Relaxed point defects in GaIn3N4 (I-42m)

Each is one defect in a periodic cell, named by the atoms that it adds and removes. Nearby atoms may have rearranged, and its site needn't be the most stable one. Unless it was free, the lattice is the bulk crystal's, which may come from another functional.

One interstitial In atom (Ga8In25N32, charge +1), loosely relaxed in r2SCAN+rVV10:
65
Lattice="-9.7294 0 0 0 -9.7294 0 -4.8647 -4.8647 9.6797" pbc="T T T"
Ga -9.667 -9.681 0.01
Ga -4.942 -9.669 0.017
In -2.43 -7.484 0.013
In -7.277 -7.372 0.031
In -7.29 -2.392 0.01
Ga -5.088 -4.899 0.06
In -2.515 -1.895 0.071
N -1.167 -5.948 1.106
N -8.565 -3.733 1.128
N -8.61 -8.57 1.183
N -3.764 -8.633 1.185
N -6.052 -6.068 1.192
N -6 -1.104 1.157
N -1.056 -0.989 1.233
N -3.861 -3.85 1.307
In -9.727 -7.267 2.447
In -7.299 -4.868 2.446
In -9.736 -2.456 2.404
In -7.31 -9.717 2.453
In -2.431 -9.667 2.524
In -4.873 -7.306 2.467
In -4.895 -2.376 2.486
In -2.455 -4.896 2.743
N -8.437 -11.049 3.683
N -3.528 -11.031 3.728
N -11.029 -8.359 3.732
N -6.174 -8.436 3.739
N -8.437 -6.141 3.72
N -6.171 -3.584 3.691
N -3.611 -6.239 3.818
N -10.983 -3.533 3.77
In -9.75 -9.732 4.785
In -4.814 -9.701 4.844
Ga -7.3 -7.277 4.825
Ga -7.311 -2.465 4.776
Ga -12.143 -12.145 4.879
Ga -12.142 -7.302 4.921
In -9.702 -4.862 4.904
In -4.896 -4.851 4.867
N -6.089 -11.134 5.849
N -8.463 -8.407 5.923
N -11.003 -11.007 5.981
N -3.544 -8.424 6.011
N -11.006 -6.17 6.016
N -6.185 -6.173 5.985
N -3.54 -3.579 5.963
N -8.421 -3.507 5.981
In -7.268 -9.804 6.905
In -4.835 -12.173 7.235
In -12.146 -9.728 7.246
In -7.286 -4.817 7.196
In -9.724 -12.135 7.259
In -9.71 -7.319 7.281
In -4.845 -7.255 7.252
In -12.143 -4.857 7.259
N -5.759 -8.875 8.291
N -5.955 -13.492 8.519
N -10.85 -13.428 8.526
N -13.339 -10.975 8.506
N -8.7 -5.834 8.467
N -8.546 -10.805 8.59
N -10.88 -8.588 8.561
N -13.456 -5.97 8.56
Ga -14.313 -9.815 9.628
In -7.247 -9.406 9.647

One interstitial In atom (Ga8In25N32, charge +2, atomic moments summing to 0.7 μB), loosely relaxed in r2SCAN+rVV10:
65
Lattice="-9.7294 0 0 0 -9.7294 0 -4.8647 -4.8647 9.6797" pbc="T T T"
Ga -9.672 -9.706 0.009
Ga -4.939 -9.688 0.013
In -2.429 -7.535 0.01
In -7.279 -7.355 0.023
Ga -5.091 -4.875 0.029
In -7.289 -2.387 0.007
In -2.561 -1.962 0.118
N -1.151 -5.974 1.126
N -8.553 -3.722 1.141
N -3.765 -8.655 1.188
N -8.608 -8.576 1.17
N -6.032 -6.04 1.18
N -3.791 -3.729 1.227
N -6 -1.112 1.158
N -1.071 -1.035 1.215
In -7.308 -9.715 2.448
In -7.293 -4.868 2.45
In -9.717 -2.45 2.419
In -2.42 -9.682 2.523
In -9.715 -7.287 2.457
In -4.869 -7.307 2.451
In -4.909 -2.362 2.508
In -2.441 -4.873 2.757
N -8.423 -11.043 3.695
N -3.526 -11.033 3.731
N -11.031 -8.37 3.733
N -6.17 -8.429 3.725
N -8.434 -6.142 3.713
N -6.163 -3.585 3.698
N -3.613 -6.224 3.796
N -10.972 -3.52 3.777
In -9.748 -9.738 4.793
In -4.815 -9.695 4.832
Ga -7.296 -7.275 4.816
Ga -7.3 -2.462 4.795
Ga -12.144 -12.143 4.887
Ga -12.149 -7.299 4.908
In -9.693 -4.862 4.898
In -4.893 -4.853 4.877
N -6.085 -11.112 5.868
N -8.468 -8.396 5.914
N -11.004 -11.007 5.986
N -3.559 -8.415 6.008
N -11.018 -6.157 5.998
N -6.186 -6.176 5.981
N -3.543 -3.575 5.968
N -8.412 -3.518 5.987
In -7.266 -9.771 6.904
In -9.728 -12.151 7.249
In -4.839 -12.176 7.243
In -12.152 -9.724 7.234
In -7.291 -4.843 7.206
In -9.729 -7.312 7.254
In -4.844 -7.239 7.25
In -12.144 -4.854 7.26
N -5.83 -8.772 8.376
N -5.951 -13.513 8.513
N -10.848 -13.433 8.532
N -13.362 -10.947 8.508
N -10.89 -8.574 8.541
N -8.691 -5.881 8.476
N -8.561 -10.825 8.575
N -13.451 -5.974 8.555
Ga -14.312 -9.782 9.642
In -7.252 -9.528 9.66

N in place of one Ga atom (Ga7In24N33, charge +2), loosely relaxed in r2SCAN+rVV10:
64
Lattice="-9.7294 0 0 0 -9.7294 0 -4.8647 -4.8647 9.6797" pbc="T T T"
In -2.403 -7.337 0.036
Ga -4.871 -4.869 0.005
Ga -0.006 -4.868 0.005
In -7.34 -2.4 0.043
N -9.721 -0.006 0.004
Ga -4.87 -0.003 0.005
N -8.855 -8.85 0.897
N -0.898 -0.895 0.91
N -3.733 -8.611 1.129
N -6.036 -6.028 1.12
N -1.129 -6.007 1.128
N -8.619 -3.728 1.13
N -3.713 -3.706 1.121
N -6.011 -1.12 1.131
In -7.354 -9.775 2.388
In -2.391 -9.689 2.388
In -9.784 -7.353 2.386
In -4.879 -7.311 2.411
In -7.318 -4.875 2.412
In -2.43 -4.863 2.411
In -9.698 -2.387 2.387
In -4.866 -2.425 2.413
N -8.437 -11.034 3.731
N -3.524 -11.01 3.666
N -6.221 -8.453 3.663
N -11.042 -8.43 3.736
N -8.462 -6.22 3.662
N -3.566 -6.177 3.683
N -6.183 -3.56 3.681
N -11.018 -3.522 3.664
Ga -12.156 -12.153 4.836
In -4.875 -9.733 4.842
Ga -7.319 -7.316 4.835
In -9.739 -4.87 4.84
In -4.875 -4.868 4.8
In -9.739 -9.733 4.879
Ga -2.458 -7.285 4.858
Ga -7.291 -2.453 4.853
N -6.153 -11.078 6.02
N -11.047 -11.037 6.004
N -8.435 -8.424 6.004
N -3.604 -8.384 6.026
N -6.174 -6.164 5.954
N -11.087 -6.14 6.025
N -8.394 -3.593 6.02
N -3.579 -3.568 5.954
In -9.731 -12.176 7.271
In -4.835 -12.214 7.3
In -12.184 -9.726 7.274
In -7.295 -9.738 7.273
In -9.745 -7.286 7.275
In -4.92 -7.249 7.303
In -7.254 -4.907 7.302
In -12.219 -4.821 7.3
N -10.874 -13.48 8.557
N -13.487 -10.87 8.555
N -8.579 -10.891 8.563
N -10.899 -8.571 8.564
N -5.99 -8.595 8.558
N -8.6 -5.983 8.556
N -5.759 -13.708 8.779
N -13.724 -5.741 8.789
In -12.204 -12.199 9.639
In -7.271 -7.265 9.644

N in place of one Ga atom (Ga7In24N33, charge -2), loosely relaxed in r2SCAN+rVV10:
64
Lattice="-9.7294 0 0 0 -9.7294 0 -4.8647 -4.8647 9.6797" pbc="T T T"
In -7.295 -7.268 0.026
Ga -4.868 -4.845 0.001
In -7.28 -2.509 0.098
N -9.685 -0.527 0.065
N -0.845 -1.207 0.852
N -3.733 -8.618 1.122
N -1.157 -5.979 1.145
N -3.732 -3.71 1.13
N -6.01 -1.136 1.145
N -5.954 -5.955 1.151
N -8.592 -3.814 1.168
N -8.418 -8.394 1.326
In -2.305 -9.715 2.279
In -7.278 -9.678 2.446
In -9.72 -7.256 2.43
In -4.858 -7.306 2.413
In -2.456 -4.866 2.415
In -9.677 -2.509 2.446
In -4.846 -2.413 2.431
In -7.28 -4.928 2.48
N -3.471 -10.999 3.624
N -8.434 -11.026 3.678
N -11.051 -8.407 3.693
N -3.575 -6.158 3.709
N -6.159 -3.555 3.705
N -11.059 -3.548 3.69
N -6.123 -8.398 3.76
N -8.47 -6.123 3.797
Ga -2.435 -12.146 4.837
In -9.752 -9.724 4.812
In -4.805 -9.725 4.798
Ga -2.457 -7.283 4.843
Ga -7.304 -2.428 4.828
Ga -7.311 -7.29 4.852
In -9.807 -4.856 4.899
In -4.867 -4.862 4.872
N -6.156 -10.995 5.89
N -8.482 -3.529 5.937
N -11.041 -11.021 5.972
N -8.461 -8.421 5.971
N -3.56 -8.411 5.999
N -6.188 -6.163 6.002
N -3.569 -3.538 5.986
N -11.145 -6.138 6.055
In -7.34 -9.788 7.198
In -9.764 -7.273 7.247
In -7.329 -4.82 7.246
In -9.765 -12.173 7.265
In -4.899 -12.13 7.256
In -12.165 -9.73 7.263
In -4.935 -7.353 7.251
In -12.325 -4.858 7.392
N -6.16 -13.301 8.389
N -13.46 -10.844 8.538
N -8.66 -10.832 8.527
N -6.026 -8.691 8.503
N -10.877 -8.578 8.544
N -8.605 -6.003 8.543
N -10.889 -13.489 8.552
N -13.764 -6.077 8.87
In -7.311 -12.139 9.647
In -7.308 -7.359 9.596
Ga -4.877 -9.769 9.677
Ga -9.74 -4.878 9.678

N in place of one Ga atom (Ga7In24N33, charge -1, atomic moments summing to 0.7 μB), loosely relaxed in r2SCAN+rVV10:
64
Lattice="-9.7294 0 0 0 -9.7294 0 -4.8647 -4.8647 9.6797" pbc="T T T"
In -7.299 -7.267 0.027
Ga -0.008 -4.911 0.002
Ga -4.87 -4.841 0
Ga -4.874 -0.017 0.002
In -7.284 -2.511 0.099
N -9.65 -0.526 0.091
N -0.831 -1.178 0.876
N -3.732 -8.615 1.12
N -5.954 -5.959 1.149
N -1.16 -5.984 1.15
N -3.731 -3.705 1.128
N -6.01 -1.137 1.148
N -8.592 -3.82 1.17
N -8.442 -8.423 1.3
In -2.322 -9.702 2.295
In -7.289 -9.695 2.44
In -9.723 -7.265 2.424
In -4.86 -7.303 2.413
In -2.457 -4.863 2.411
In -9.677 -2.514 2.445
In -4.849 -2.42 2.429
In -7.283 -4.931 2.48
N -3.473 -11.003 3.624
N -8.44 -11.03 3.684
N -11.049 -8.414 3.696
N -6.136 -8.401 3.739
N -3.57 -6.16 3.708
N -11.063 -3.553 3.691
N -6.161 -3.557 3.705
N -8.469 -6.139 3.792
Ga -2.432 -12.151 4.838
In -9.748 -9.728 4.822
In -4.812 -9.715 4.795
Ga -2.459 -7.287 4.85
Ga -7.306 -2.431 4.831
Ga -7.308 -7.299 4.854
In -9.802 -4.861 4.888
In -4.873 -4.867 4.86
N -6.154 -10.99 5.882
N -8.489 -3.536 5.934
N -11.048 -11.022 5.973
N -8.46 -8.426 5.975
N -3.565 -8.408 6.001
N -6.184 -6.166 5.997
N -3.577 -3.545 5.984
N -11.142 -6.14 6.06
In -7.33 -9.785 7.206
In -7.331 -4.826 7.242
In -9.757 -12.167 7.263
In -4.903 -12.125 7.252
In -12.167 -9.725 7.265
In -9.756 -7.282 7.253
In -4.933 -7.345 7.265
In -12.302 -4.839 7.376
N -6.184 -13.277 8.366
N -13.457 -10.849 8.533
N -8.665 -10.823 8.526
N -6.019 -8.688 8.514
N -10.88 -8.575 8.545
N -8.608 -6.003 8.542
N -10.887 -13.486 8.556
N -13.735 -6.044 8.869
In -7.315 -12.131 9.644
In -7.296 -7.347 9.601

N in place of one In atom (Ga8In23N33, charge +2), loosely relaxed in r2SCAN+rVV10:
64
Lattice="-9.7294 0 0 0 -9.7294 0 -4.8647 -4.8647 9.6797" pbc="T T T"
Ga -4.864 -9.729 0.01
In -7.348 -7.353 0.037
Ga -4.868 -4.902 0.046
In -2.424 -2.443 0.023
In -2.352 -7.373 0.115
N -8.611 -8.636 1.082
N -8.604 -3.698 1.15
N -5.978 -1.141 1.143
N -1.123 -1.122 1.129
N -3.751 -8.593 1.179
N -6.043 -6.016 1.162
N -3.698 -3.782 1.161
N -0.883 -6.346 1.735
In -7.358 -9.699 2.351
In -2.365 -9.666 2.372
In -4.899 -7.296 2.436
In -7.415 -4.945 2.385
In -9.739 -2.404 2.428
In -4.871 -2.445 2.422
In -2.467 -4.852 2.517
N -10.078 -6.956 2.834
N -8.958 -6.427 3.445
N -10.763 -7.997 3.468
N -8.428 -11.018 3.689
N -3.51 -10.979 3.669
N -6.219 -8.431 3.689
N -3.605 -6.159 3.735
N -6.249 -3.621 3.662
N -11.037 -3.543 3.709
Ga -12.159 -12.119 4.843
In -9.667 -9.665 4.783
In -4.874 -9.735 4.797
In -4.926 -4.847 4.85
Ga -7.315 -2.434 4.814
Ga -7.33 -7.444 4.881
Ga -2.466 -7.175 4.893
In -9.815 -4.812 4.905
N -10.985 -10.972 5.929
N -6.174 -11.035 5.946
N -3.523 -8.439 5.914
N -6.258 -6.188 5.928
N -8.451 -8.457 6.045
N -11.031 -6.153 6.025
N -8.431 -3.581 5.954
N -3.57 -3.546 5.953
In -4.877 -12.154 7.246
In -4.889 -7.332 7.214
In -9.699 -12.133 7.281
In -7.292 -9.789 7.298
In -12.132 -9.723 7.25
In -9.735 -7.298 7.319
In -7.316 -4.865 7.281
In -12.19 -4.829 7.299
N -5.984 -13.462 8.542
N -10.83 -13.45 8.528
N -13.457 -10.866 8.531
N -13.494 -6.048 8.485
N -5.989 -8.656 8.585
N -10.846 -8.632 8.577
N -8.588 -6 8.573
N -8.527 -10.907 8.653
Ga -14.437 -9.666 9.635
In -12.145 -7.272 9.67
Ga -14.548 -4.866 9.676

N in place of one In atom (Ga8In23N33, charge -2), loosely relaxed in r2SCAN+rVV10:
64
Lattice="-9.7294 0 0 0 -9.7294 0 -4.8647 -4.8647 9.6797" pbc="T T T"
Ga 0 -9.723 0
In -7.337 -7.27 0.021
Ga -4.915 -9.701 0.053
N -3.751 -8.565 1.126
N -6.01 -5.968 1.127
N -1.065 -5.993 1.081
N -8.605 -3.674 1.129
N -3.765 -3.73 1.115
N -1.171 -1.114 1.103
N -8.623 -8.593 1.157
N -6.099 -1.073 1.21
In -2.452 -4.928 2.33
In -2.394 -9.659 2.442
In -4.903 -7.297 2.415
In -7.306 -4.824 2.396
In -9.807 -2.411 2.398
In -4.875 -2.39 2.382
In -9.748 -7.315 2.493
In -7.478 -9.735 2.582
N -11.051 -3.657 3.611
N -3.548 -11.024 3.667
N -11.088 -8.359 3.689
N -6.194 -8.431 3.712
N -8.391 -6.122 3.679
N -3.62 -6.122 3.674
N -6.211 -3.482 3.685
N -8.834 -11.146 4.144
Ga -2.385 -2.46 4.688
In -4.869 -9.74 4.821
Ga -2.447 -7.275 4.783
In -9.737 -4.886 4.818
In -4.827 -4.76 4.813
Ga -7.256 -7.214 4.855
Ga -7.288 -2.503 4.959
N -9.44 -10.676 5.267
N -10.701 -11.09 5.654
N -3.546 -8.444 5.943
N -6.183 -11.027 5.982
N -11.087 -6.122 5.956
N -6.06 -6.074 5.952
N -8.42 -3.657 6.031
N -3.498 -3.445 5.958
N -8.293 -8.176 6.063
In -11.997 -9.726 7.085
In -7.413 -9.685 7.15
In -9.74 -7.258 7.195
In -4.859 -7.319 7.23
In -12.191 -4.837 7.243
In -9.665 -12.243 7.332
In -4.846 -12.104 7.27
In -7.273 -4.943 7.307
N -5.97 -13.449 8.523
N -8.6 -10.85 8.536
N -13.367 -10.783 8.459
N -10.854 -8.585 8.501
N -6.009 -8.614 8.506
N -13.482 -5.98 8.519
N -10.911 -13.45 8.565
N -8.67 -5.963 8.597
Ga -14.565 -9.693 9.624
In -12.161 -7.264 9.647
In -7.324 -7.307 9.634
In -7.273 -12.154 9.671
Ga -9.748 -9.722 9.652

N in place of one In atom (Ga8In23N33, charge +3, atomic moments summing to 0.7 μB), loosely relaxed in r2SCAN+rVV10:
64
Lattice="-9.7294 0 0 0 -9.7294 0 -4.8647 -4.8647 9.6797" pbc="T T T"
Ga -4.862 -9.725 0.014
Ga -4.865 -4.887 0.048
In -2.434 -2.436 0.028
In -2.374 -7.366 0.109
N -8.469 -8.752 0.959
N -5.99 -1.139 1.14
N -1.131 -1.107 1.142
N -3.763 -8.586 1.181
N -6.041 -5.995 1.176
N -3.698 -3.776 1.165
N -8.613 -3.694 1.161
N -10.587 -6.372 1.719
In -7.295 -9.752 2.431
In -2.387 -9.657 2.384
In -4.902 -7.29 2.441
In -7.418 -4.928 2.398
In -9.746 -2.4 2.434
In -4.866 -2.449 2.431
In -2.458 -4.855 2.511
N -10.055 -6.978 2.825
N -8.93 -6.448 3.438
N -10.742 -8.022 3.457
N -8.442 -11.017 3.706
N -3.517 -10.974 3.676
N -6.219 -8.416 3.701
N -3.595 -6.163 3.725
N -6.25 -3.613 3.669
N -11.036 -3.546 3.706
Ga -2.434 -12.124 4.843
In -9.679 -9.665 4.81
In -4.876 -9.729 4.816
In -4.921 -4.85 4.846
Ga -7.315 -2.434 4.828
Ga -7.357 -7.426 4.877
Ga -2.465 -7.179 4.891
In -9.811 -4.813 4.9
N -10.999 -10.975 5.937
N -3.529 -8.428 5.923
N -6.264 -6.18 5.925
N -6.179 -11.028 5.952
N -11.021 -6.159 6.017
N -8.438 -3.58 5.958
N -3.576 -3.548 5.951
N -8.459 -8.45 6.053
In -4.882 -12.154 7.238
In -4.904 -7.328 7.213
In -9.701 -12.13 7.274
In -7.296 -9.778 7.3
In -12.142 -9.713 7.252
In -9.737 -7.295 7.329
In -7.326 -4.862 7.279
In -12.187 -4.833 7.273
N -10.846 -13.456 8.531
N -5.994 -13.45 8.542
N -13.471 -10.865 8.533
N -13.487 -6.035 8.491
N -10.853 -8.631 8.579
N -5.991 -8.647 8.594
N -8.592 -5.992 8.579
N -8.538 -10.901 8.651
Ga -14.449 -9.665 9.648
Ga -4.896 -4.914 9.62
In -12.143 -12.136 9.657
In -12.152 -7.289 9.673

N in place of one In atom (Ga8In23N33, charge +1, atomic moments summing to 0.8 μB), loosely relaxed in r2SCAN+rVV10:
64
Lattice="-9.7294 0 0 0 -9.7294 0 -4.8647 -4.8647 9.6797" pbc="T T T"
Ga -4.852 -9.728 0.015
In -7.345 -7.355 0.043
Ga -4.86 -4.9 0.048
In -2.421 -2.453 0.029
In -7.298 -2.432 0
In -2.314 -7.354 0.127
Ga -9.617 -4.901 0.058
N -8.632 -8.623 1.103
N -5.98 -1.148 1.138
N -1.124 -1.129 1.131
N -3.733 -8.587 1.175
N -6.036 -6.014 1.156
N -3.697 -3.783 1.173
N -8.607 -3.717 1.169
N -0.875 -6.297 1.672
In -7.355 -9.705 2.349
In -2.333 -9.639 2.386
In -4.892 -7.294 2.431
In -7.409 -4.961 2.404
In -9.74 -2.411 2.437
In -4.859 -2.447 2.427
In -2.424 -4.879 2.501
N -9.989 -7.021 2.753
N -10.783 -7.981 3.472
N -8.913 -6.386 3.473
N -8.428 -11.013 3.692
N -3.509 -10.96 3.669
N -6.225 -8.426 3.676
N -3.614 -6.148 3.731
N -6.244 -3.616 3.669
N -11.05 -3.526 3.72
Ga -12.163 -12.113 4.846
In -4.883 -9.716 4.795
In -9.694 -9.644 4.756
Ga -7.402 -7.401 4.803
Ga -7.318 -2.432 4.82
Ga -12.166 -7.175 4.86
In -4.921 -4.854 4.855
In -9.809 -4.833 4.875
N -10.99 -10.957 5.936
N -6.173 -11.027 5.946
N -3.522 -8.429 5.911
N -6.279 -6.203 5.913
N -8.464 -8.446 6.025
N -11.04 -6.141 6.039
N -8.438 -3.577 5.956
N -3.576 -3.539 5.961
In -4.906 -7.349 7.22
In -4.882 -12.15 7.253
In -9.7 -12.131 7.278
In -7.3 -9.769 7.285
In -12.154 -9.719 7.263
In -9.744 -7.294 7.315
In -7.32 -4.867 7.274
In -12.193 -4.832 7.3
N -10.831 -13.45 8.537
N -5.986 -13.475 8.534
N -13.459 -10.874 8.545
N -13.502 -6.054 8.492
N -5.98 -8.694 8.617
N -10.846 -8.634 8.579
N -8.584 -6.007 8.575
N -8.518 -10.905 8.65
Ga -14.559 -4.872 9.676

N in place of one In atom (Ga8In23N33, charge -1, atomic moments summing to 0.7 μB), loosely relaxed in r2SCAN+rVV10:
64
Lattice="-9.7294 0 0 0 -9.7294 0 -4.8647 -4.8647 9.6797" pbc="T T T"
Ga -0.002 -9.728 0
In -7.335 -7.275 0.022
Ga -4.921 -9.701 0.058
N -3.754 -8.571 1.134
N -6.014 -5.973 1.131
N -1.069 -5.994 1.077
N -8.604 -3.674 1.13
N -3.766 -3.729 1.117
N -1.17 -1.12 1.104
N -8.626 -8.597 1.164
N -6.116 -1.074 1.223
In -2.452 -4.93 2.335
In -2.391 -9.664 2.445
In -4.899 -7.295 2.421
In -7.306 -4.823 2.402
In -9.816 -2.426 2.401
In -4.877 -2.394 2.383
In -9.753 -7.306 2.493
In -7.469 -9.713 2.59
N -11.051 -3.663 3.62
N -3.553 -11.027 3.661
N -11.088 -8.355 3.685
N -6.188 -8.432 3.723
N -8.389 -6.127 3.68
N -3.621 -6.122 3.683
N -6.21 -3.481 3.687
N -8.807 -11.104 4.088
Ga -2.381 -2.453 4.686
In -4.865 -9.748 4.825
Ga -2.444 -7.278 4.789
In -9.736 -4.893 4.823
In -4.828 -4.758 4.822
Ga -7.259 -7.218 4.862
Ga -7.296 -2.501 4.953
N -9.42 -10.664 5.234
N -10.688 -11.067 5.63
N -3.546 -8.451 5.944
N -6.186 -11.028 5.979
N -8.313 -8.198 6.047
N -11.087 -6.126 5.963
N -6.067 -6.075 5.958
N -8.425 -3.653 6.028
N -3.494 -3.436 5.958
In -11.992 -9.723 7.089
In -7.409 -9.686 7.155
In -9.737 -7.265 7.197
In -4.858 -7.317 7.23
In -12.189 -4.832 7.241
In -9.673 -12.231 7.318
In -4.852 -12.107 7.267
In -7.281 -4.939 7.309
N -5.971 -13.451 8.527
N -8.603 -10.853 8.537
N -13.364 -10.791 8.455
N -10.851 -8.588 8.507
N -6.004 -8.612 8.505
N -13.478 -5.977 8.518
N -10.908 -13.447 8.563
N -8.674 -5.966 8.601
Ga -14.563 -9.693 9.623
In -12.164 -7.269 9.644
In -7.322 -7.309 9.633
In -7.281 -12.159 9.673
Ga -9.746 -9.727 9.658

Ga in place of one N atom (Ga9In24N31, charge +2), loosely relaxed in r2SCAN+rVV10:
64
Lattice="-9.7294 0 0 0 -9.7294 0 -4.8647 -4.8647 9.6797" pbc="T T T"
Ga -4.744 -9.734 0.023
In -2.446 -7.269 0.022
Ga -4.84 -4.865 0.013
In -7.262 -2.687 0.023
In -2.499 -2.451 0.007
Ga -7.454 -9.66 0.237
In -7.492 -6.97 0.168
N -1.179 -5.945 1.122
N -6.026 -1.146 1.071
N -3.732 -8.576 1.158
N -5.976 -5.907 1.199
N -8.644 -3.766 1.182
N -3.775 -3.707 1.157
N -1.185 -1.145 1.17
In -9.638 -7.212 2.319
In -4.881 -7.281 2.432
In -2.457 -4.841 2.425
In -9.739 -2.423 2.443
In -2.435 -9.68 2.459
In -7.305 -4.827 2.513
In -4.876 -2.425 2.465
In -7.265 -9.787 2.737
N -10.952 -8.365 3.633
N -3.576 -10.99 3.705
N -3.572 -6.149 3.698
N -11.06 -3.54 3.698
N -8.498 -11.068 3.808
N -6.134 -8.387 3.787
N -8.417 -6.15 3.759
N -6.203 -3.501 3.762
Ga -2.447 -12.138 4.817
Ga -2.402 -7.259 4.779
In -4.884 -4.853 4.815
In -9.747 -4.836 4.81
Ga -7.338 -12.159 4.94
In -9.77 -9.691 4.883
In -4.84 -9.723 4.907
Ga -7.304 -7.271 4.898
N -11.008 -6.166 5.947
N -3.605 -3.521 5.942
N -11.06 -11.041 5.982
N -6.187 -11.011 6.011
N -8.432 -8.417 6
N -3.513 -8.367 5.952
N -6.147 -6.135 6.006
N -8.52 -3.549 6.041
In -12.163 -4.837 7.069
In -12.167 -9.711 7.213
In -4.86 -7.316 7.22
In -7.339 -4.852 7.217
In -9.818 -12.145 7.324
In -4.868 -12.14 7.26
In -7.323 -9.722 7.281
In -9.732 -7.281 7.254
N -6.027 -13.445 8.528
N -13.545 -10.737 8.481
N -10.813 -8.653 8.497
N -6.018 -8.529 8.538
N -8.596 -5.978 8.528
N -8.626 -10.879 8.557
N -13.37 -5.945 8.609
N -11.054 -13.51 8.706
Ga -5.165 -5.043 9.521
Ga -4.941 -9.677 9.678

Ga in place of one N atom (Ga9In24N31, charge +4), loosely relaxed in r2SCAN+rVV10:
64
Lattice="-9.7294 0 0 0 -9.7294 0 -4.8647 -4.8647 9.6797" pbc="T T T"
N -3.783 -8.56 1.105
N -1.152 -5.963 1.096
N -8.564 -3.78 1.102
N -3.728 -3.728 1.132
N -5.959 -1.154 1.1
N -5.976 -5.973 1.152
N -1.059 -1.055 1.223
Ga -9.615 -9.616 2.332
In -2.668 -9.729 2.425
In -4.843 -7.249 2.432
In -9.708 -7.016 2.446
In -2.467 -4.864 2.421
In -7.249 -4.839 2.43
In -9.735 -2.667 2.417
In -4.858 -2.471 2.426
In -7.002 -9.724 2.465
N -8.559 -10.905 3.569
N -10.904 -8.548 3.573
N -3.593 -11.063 3.73
N -3.521 -6.187 3.713
N -8.379 -6.111 3.748
N -11.065 -3.591 3.723
N -6.188 -3.521 3.714
N -6.104 -8.38 3.757
Ga -7.304 -12.132 4.839
Ga -12.129 -7.304 4.834
In -4.858 -4.859 4.828
Ga -12.164 -12.166 4.851
In -4.844 -9.743 4.892
Ga -7.289 -7.292 4.864
In -9.746 -4.85 4.876
In -9.734 -9.731 5.096
N -8.468 -3.506 5.944
N -11.064 -11.062 6.024
N -6.202 -11.006 5.97
N -8.4 -8.396 6.022
N -3.498 -8.449 5.953
N -11.005 -6.2 5.964
N -6.155 -6.15 5.96
N -3.568 -3.568 5.959
In -4.869 -12.165 7.207
In -4.853 -7.324 7.176
In -12.161 -4.871 7.202
In -7.337 -4.85 7.168
In -9.733 -12.165 7.297
In -12.162 -9.73 7.297
In -7.282 -9.72 7.298
In -9.721 -7.279 7.298
N -6.032 -13.45 8.493
N -13.49 -10.898 8.549
N -8.599 -10.854 8.548
N -10.852 -8.597 8.55
N -5.961 -8.56 8.543
N -13.44 -6.023 8.5
N -8.561 -5.958 8.544
N -10.9 -13.496 8.552
Ga -5.062 -5.059 9.348
In -12.066 -12.068 9.606
Ga -4.86 -9.724 9.647
In -7.329 -7.327 9.641
In -7.309 -12.16 9.669
Ga -9.715 -9.718 9.662
In -12.155 -7.309 9.673
Ga -9.721 -4.863 9.651

Ga in place of one N atom (Ga9In24N31, charge -2), loosely relaxed in r2SCAN+rVV10:
64
Lattice="-9.7294 0 0 0 -9.7294 0 -4.8647 -4.8647 9.6797" pbc="T T T"
In -2.393 -7.303 0.02
Ga -9.727 -4.857 0.003
In -7.295 -2.425 0.006
Ga -8.68 -8.566 1.046
N -3.725 -8.598 1.142
N -8.591 -3.735 1.144
N -3.746 -3.726 1.146
N -1.262 -1.278 1.104
N -5.939 -1.161 1.128
N -5.89 -5.899 1.174
N -1.183 -5.91 1.15
In -2.394 -9.723 2.402
In -4.86 -7.299 2.432
In -7.302 -4.884 2.431
In -2.467 -4.818 2.439
In -9.726 -2.419 2.408
In -4.841 -2.446 2.43
In -7.177 -9.791 2.539
In -9.825 -7.144 2.612
N -3.534 -11.039 3.698
N -3.575 -6.138 3.719
N -6.148 -3.569 3.706
N -11.046 -3.532 3.711
N -8.414 -11.088 3.75
N -11.129 -8.413 3.791
N -6.094 -8.42 3.791
N -8.424 -6.055 3.838
In -9.726 -9.716 4.783
Ga -7.296 -7.289 4.842
Ga -12.158 -12.151 4.862
In -4.819 -9.778 4.864
Ga -2.49 -7.264 4.879
In -4.863 -4.852 4.874
In -9.788 -4.799 4.896
Ga -7.27 -2.473 4.855
N -6.14 -11.07 5.985
N -11.015 -11.011 5.966
N -8.431 -8.433 5.962
N -3.568 -8.443 5.96
N -6.171 -6.168 5.973
N -11.078 -6.138 5.998
N -3.553 -3.552 6.008
N -8.432 -3.543 5.962
In -9.675 -12.112 7.224
In -7.297 -9.761 7.221
In -12.135 -9.687 7.229
In -4.915 -7.388 7.19
In -9.755 -7.297 7.221
In -7.367 -4.891 7.204
In -4.846 -12.177 7.33
In -12.184 -4.845 7.341
N -13.498 -6.143 8.434
N -10.731 -13.464 8.46
N -6.086 -13.512 8.466
N -13.451 -10.771 8.491
N -10.838 -8.593 8.541
N -6.019 -8.639 8.519
N -8.623 -6.025 8.514
N -8.574 -10.848 8.555
Ga -5.04 -5.112 9.519
In -11.961 -12.013 9.59
In -7.372 -7.378 9.618
Ga -9.686 -9.692 9.675
Ga -9.705 -4.867 9.669
